Relaxed surfaces of LuRh2Mg2 (I4/mmm)

Miller indices refer to the conventional cell with roughly a = 3.3 Å, c = 16.5 Å. A slab's termination, or an adsorbate's site, needn't be the most stable one. Unless it was free, the lattice is the bulk crystal's, which may come from another functional.

A (001) slab (2 Lu, 4 Mg and 4 Rh atoms), relaxed in r2SCAN:
10
Lattice="3.2586 0 0 0 3.2586 0 0 0 29.7054" pbc="T T F"
Mg 0 0 7.65
Rh 1.629 1.629 9.038
Lu 0 0 10.748
Rh 1.629 1.629 12.455
Mg 0 0 13.861
Mg 1.629 1.629 15.844
Rh 0 0 17.251
Lu 1.629 1.629 18.957
Rh 0 0 20.667
Mg 1.629 1.629 22.055
